Relaxed point defects in SrIn2O4 (Pnma)

Each is one defect in a periodic cell, named by the atoms that it adds and removes. Nearby atoms may have rearranged, and its site needn't be the most stable one. Unless it was free, the lattice is the bulk crystal's, which may come from another functional.

Sn in place of one In atom (In23O48SnSr12, charge +1), loosely relaxed in r2SCAN:
84
Lattice="0 -9.8275 0 -9.8497 0 0 0 0 -11.5315" pbc="T T T"
O -8.655 -7.449 -11.345
O -8.648 -4.096 -11.295
O -8.655 -0.742 -11.346
O -5.729 -7.37 -10.669
O -5.723 -4.097 -10.67
O -5.73 -0.822 -10.669
In -0.802 -7.365 -10.301
In -0.788 -4.097 -10.31
In -0.803 -0.827 -10.302
In -4.25 -9.011 -10.246
In -4.237 -5.73 -10.248
In -4.237 -2.463 -10.248
Sr -7.436 -5.732 -9.763
Sr -7.436 -2.46 -9.764
Sr -7.418 -9.009 -9.727
O -2.881 -7.379 -9.634
O -2.871 -4.097 -9.619
O -2.881 -0.813 -9.633
O -0.218 -9.01 -9.049
O -0.189 -5.739 -9.043
O -0.19 -2.453 -9.043
O -5.138 -9.011 -8.27
O -5.137 -5.734 -8.274
O -5.136 -2.458 -8.273
O -7.807 -7.374 -7.687
O -7.805 -4.096 -7.684
O -7.807 -0.818 -7.687
Sr -2.521 -9.01 -7.529
Sr -2.516 -5.734 -7.525
Sr -2.516 -2.46 -7.524
In -9.164 -9.01 -7.054
In -5.715 -7.369 -6.989
In -9.154 -5.735 -7.045
In -5.713 -4.096 -6.988
In -9.155 -2.456 -7.045
In -5.715 -0.824 -6.988
O -0.79 -7.373 -6.639
O -0.782 -4.097 -6.628
O -0.79 -0.819 -6.639
O -3.725 -7.37 -5.998
O -3.719 -4.097 -5.997
O -3.724 -0.822 -5.997
O -6.114 -9.011 -5.528
O -6.115 -5.732 -5.525
O -6.115 -2.46 -5.524
O -9.061 -9.01 -4.905
O -9.066 -5.748 -4.887
O -9.066 -2.444 -4.887
In -4.126 -9.01 -4.544
In -0.69 -7.381 -4.493
In -4.127 -5.735 -4.536
In -0.695 -4.096 -4.486
In -4.126 -2.457 -4.535
In -0.69 -0.81 -4.493
Sr -7.319 -7.369 -4.03
Sr -7.329 -4.096 -4.013
Sr -7.32 -0.822 -4.029
O -2.034 -9.01 -3.831
O -2.027 -5.75 -3.823
O -2.027 -2.442 -3.822
O -4.728 -7.381 -3.252
O -4.698 -4.097 -3.253
O -4.727 -0.811 -3.251
O -9.592 -7.451 -2.469
O -9.633 -4.097 -2.512
O -9.591 -0.74 -2.468
O -7.052 -9.01 -1.874
O -6.973 -5.738 -1.924
O -6.974 -2.455 -1.925
Sr -2.436 -7.366 -1.77
Sr -2.407 -4.096 -1.754
Sr -2.437 -0.827 -1.769
In -5.621 -7.36 -1.274
In -5.613 -4.097 -1.282
In -5.623 -0.833 -1.274
Sn -9.056 -9.008 -1.2
In -9.046 -5.723 -1.234
In -9.045 -2.469 -1.236
O -4.148 -9.01 -0.862
O -4.131 -5.733 -0.858
O -4.131 -2.459 -0.858
O -1.122 -9.01 -0.309
O -1.168 -5.751 -0.253
O -1.167 -2.442 -0.253

Sn in place of one In atom (In23O48SnSr12, charge -1), loosely relaxed in r2SCAN:
84
Lattice="0 -9.8275 0 -9.8497 0 0 0 0 -11.5315" pbc="T T T"
O -8.66 -7.374 -11.281
O -8.673 -4.094 -11.299
O -8.66 -0.813 -11.281
O -5.715 -7.368 -10.665
O -5.7 -4.095 -10.676
O -5.717 -0.82 -10.665
In -0.808 -7.37 -10.309
In -0.806 -4.096 -10.299
In -0.808 -0.819 -10.309
In -4.245 -9.009 -10.237
In -4.22 -5.731 -10.246
In -4.222 -2.457 -10.245
Sr -7.429 -5.714 -9.807
Sr -7.43 -2.475 -9.806
Sr -7.456 -9.007 -9.726
O -2.893 -7.375 -9.613
O -2.875 -4.094 -9.625
O -2.893 -0.815 -9.613
O -0.287 -9.009 -9.028
O -0.244 -5.732 -9.022
O -0.245 -2.458 -9.023
O -5.132 -9.009 -8.26
O -5.043 -5.705 -8.254
O -5.045 -2.484 -8.253
O -7.681 -7.136 -7.828
O -7.685 -1.049 -7.83
O -7.792 -4.094 -7.7
Sr -2.498 -9.007 -7.519
Sr -2.512 -5.724 -7.524
Sr -2.512 -2.464 -7.524
In -9.134 -5.726 -7.06
In -9.135 -2.464 -7.061
Sn -9.088 -9.006 -6.981
In -5.711 -7.347 -7.005
In -5.718 -4.095 -6.994
In -5.712 -0.843 -7.005
O -0.805 -7.354 -6.583
O -0.778 -4.094 -6.624
O -0.802 -0.832 -6.585
O -3.732 -7.37 -5.998
O -3.715 -4.094 -5.984
O -3.732 -0.818 -5.999
O -6.131 -9.008 -5.525
O -6.111 -5.723 -5.507
O -6.111 -2.465 -5.507
O -9.053 -5.733 -4.897
O -9.053 -2.454 -4.897
O -9.127 -9.007 -4.699
In -4.145 -9.009 -4.541
In -4.129 -5.73 -4.536
In -0.685 -4.095 -4.485
In -4.129 -2.457 -4.535
In -0.71 -7.358 -4.44
In -0.71 -0.828 -4.44
Sr -7.334 -7.364 -3.994
Sr -7.333 -4.094 -4.007
Sr -7.334 -0.823 -3.994
O -2.081 -9.008 -3.809
O -2.051 -5.719 -3.818
O -2.05 -2.469 -3.818
O -4.727 -7.367 -3.254
O -4.728 -0.821 -3.253
O -4.713 -4.094 -3.25
O -9.666 -7.348 -2.461
O -9.638 -4.094 -2.503
O -9.668 -0.842 -2.46
O -6.972 -9.008 -1.923
O -6.969 -5.729 -1.912
O -6.97 -2.458 -1.912
Sr -2.407 -4.094 -1.754
Sr -2.417 -7.371 -1.744
Sr -2.418 -0.818 -1.745
In -5.62 -7.371 -1.272
In -5.608 -4.094 -1.283
In -5.621 -0.816 -1.272
In -9.06 -9.009 -1.222
In -9.062 -5.728 -1.215
In -9.061 -2.46 -1.214
O -4.141 -9.008 -0.855
O -4.133 -5.734 -0.862
O -4.133 -2.454 -0.861
O -1.205 -9.009 -0.259
O -1.205 -5.728 -0.238
O -1.206 -2.461 -0.238

Sn in place of one In atom (In23O48SnSr12, charge +1), loosely relaxed in HSE06:
84
Lattice="0 -9.8275 0 -9.8497 0 0 0 0 -11.5315" pbc="T T T"
O -8.667 -7.456 -11.346
O -8.659 -4.096 -11.296
O -8.666 -0.737 -11.345
O -5.73 -7.371 -10.677
O -5.722 -4.096 -10.678
O -5.729 -0.823 -10.677
In -0.808 -7.363 -10.299
In -0.791 -4.096 -10.307
In -0.807 -0.829 -10.3
In -4.256 -9.01 -10.247
In -4.245 -5.732 -10.244
In -4.244 -2.461 -10.244
Sr -7.439 -5.735 -9.767
Sr -7.44 -2.457 -9.766
Sr -7.42 -9.01 -9.729
O -2.887 -7.379 -9.643
O -2.878 -4.096 -9.631
O -2.887 -0.813 -9.644
O -0.23 -9.01 -9.053
O -0.2 -5.738 -9.043
O -0.2 -2.453 -9.043
O -5.148 -9.01 -8.272
O -5.148 -5.734 -8.272
O -5.147 -2.458 -8.272
O -7.816 -7.374 -7.679
O -7.814 -4.095 -7.675
O -7.817 -0.818 -7.678
Sr -2.526 -9.01 -7.526
Sr -2.52 -5.733 -7.522
Sr -2.52 -2.46 -7.522
In -9.175 -9.01 -7.057
In -5.72 -7.37 -6.99
In -9.164 -5.736 -7.047
In -5.719 -4.096 -6.988
In -9.164 -2.456 -7.047
In -5.72 -0.822 -6.989
O -0.792 -7.373 -6.63
O -0.782 -4.096 -6.618
O -0.792 -0.82 -6.629
O -3.737 -7.37 -6
O -3.731 -4.096 -5.999
O -3.736 -0.822 -6
O -6.105 -9.01 -5.526
O -6.104 -5.734 -5.522
O -6.105 -2.459 -5.522
O -9.064 -9.01 -4.914
O -9.066 -5.751 -4.896
O -9.066 -2.443 -4.895
In -4.124 -9.01 -4.542
In -0.683 -7.382 -4.488
In -4.121 -5.735 -4.536
In -0.685 -4.097 -4.48
In -4.122 -2.456 -4.536
In -0.683 -0.811 -4.488
Sr -7.319 -7.373 -4.028
Sr -7.326 -4.095 -4.015
Sr -7.319 -0.82 -4.027
O -2.029 -9.01 -3.844
O -2.019 -5.75 -3.832
O -2.019 -2.444 -3.833
O -4.717 -7.379 -3.252
O -4.687 -4.096 -3.254
O -4.717 -0.812 -3.252
O -9.582 -7.452 -2.464
O -9.619 -4.096 -2.509
O -9.582 -0.742 -2.465
O -7.049 -9.009 -1.861
O -6.963 -5.738 -1.912
O -6.963 -2.455 -1.911
Sr -2.43 -7.367 -1.771
Sr -2.404 -4.096 -1.754
Sr -2.431 -0.826 -1.771
In -5.612 -7.363 -1.277
In -5.601 -4.096 -1.285
In -5.613 -0.829 -1.277
Sn -9.051 -9.011 -1.207
In -9.038 -5.726 -1.237
In -9.039 -2.466 -1.237
O -4.145 -9.009 -0.856
O -4.13 -5.735 -0.85
O -4.131 -2.457 -0.85
O -1.108 -9.01 -0.311
O -1.153 -5.751 -0.255
O -1.154 -2.443 -0.255

Sn in place of one In atom (In23O48SnSr12, atomic moments summing to 0.7 μB), relaxed in HSE06:
84
Lattice="0 -9.8275 0 -9.8497 0 0 0 0 -11.5315" pbc="T T T"
O -8.666 -7.448 -11.338
O -8.657 -4.096 -11.287
O -8.667 -0.745 -11.339
O -5.731 -7.369 -10.675
O -5.723 -4.095 -10.679
O -5.731 -0.822 -10.676
In -0.808 -7.365 -10.299
In -0.791 -4.096 -10.308
In -0.808 -0.829 -10.299
In -4.253 -9.011 -10.243
In -4.241 -5.731 -10.243
In -4.24 -2.462 -10.243
Sr -7.438 -5.73 -9.764
Sr -7.439 -2.461 -9.764
Sr -7.423 -9.011 -9.731
O -2.886 -7.38 -9.632
O -2.875 -4.098 -9.621
O -2.885 -0.816 -9.632
O -0.228 -9.011 -9.048
O -0.198 -5.74 -9.043
O -0.198 -2.455 -9.042
O -5.149 -9.01 -8.271
O -5.148 -5.734 -8.274
O -5.147 -2.458 -8.274
O -7.81 -7.374 -7.686
O -7.808 -4.096 -7.68
O -7.81 -0.82 -7.685
Sr -2.525 -9.01 -7.526
Sr -2.52 -5.734 -7.523
Sr -2.52 -2.46 -7.522
In -9.17 -9.01 -7.059
In -9.16 -5.736 -7.05
In -5.719 -7.369 -6.992
In -5.718 -4.096 -6.991
In -9.16 -2.456 -7.05
In -5.719 -0.824 -6.992
O -0.793 -7.373 -6.629
O -0.785 -4.097 -6.619
O -0.793 -0.82 -6.629
O -3.735 -7.37 -6.007
O -3.729 -4.096 -6.005
O -3.735 -0.821 -6.006
O -6.105 -9.011 -5.523
O -6.105 -5.733 -5.52
O -6.105 -2.46 -5.519
O -9.056 -9.01 -4.916
O -9.062 -5.749 -4.899
O -9.061 -2.444 -4.899
In -4.121 -9.009 -4.542
In -0.684 -7.381 -4.487
In -4.121 -5.735 -4.535
In -0.689 -4.096 -4.48
In -4.121 -2.457 -4.535
In -0.684 -0.812 -4.487
Sr -7.315 -7.369 -4.03
Sr -7.326 -4.097 -4.014
Sr -7.315 -0.823 -4.029
O -2.032 -9.01 -3.835
O -2.024 -5.749 -3.828
O -2.024 -2.443 -3.827
O -4.717 -7.38 -3.253
O -4.687 -4.096 -3.254
O -4.716 -0.812 -3.253
O -9.585 -7.448 -2.467
O -9.622 -4.096 -2.513
O -9.584 -0.742 -2.467
O -7.05 -9.007 -1.867
O -6.968 -5.735 -1.921
O -6.967 -2.454 -1.923
Sr -2.434 -7.365 -1.77
Sr -2.403 -4.097 -1.755
Sr -2.434 -0.828 -1.769
In -5.617 -7.36 -1.278
In -5.607 -4.095 -1.287
In -5.617 -0.831 -1.278
Sn -9.055 -9.009 -1.2
In -9.041 -5.722 -1.237
In -9.04 -2.47 -1.237
O -4.143 -9.01 -0.853
O -4.129 -5.735 -0.848
O -4.129 -2.459 -0.849
O -1.117 -9.01 -0.313
O -1.159 -5.75 -0.258
O -1.159 -2.443 -0.259
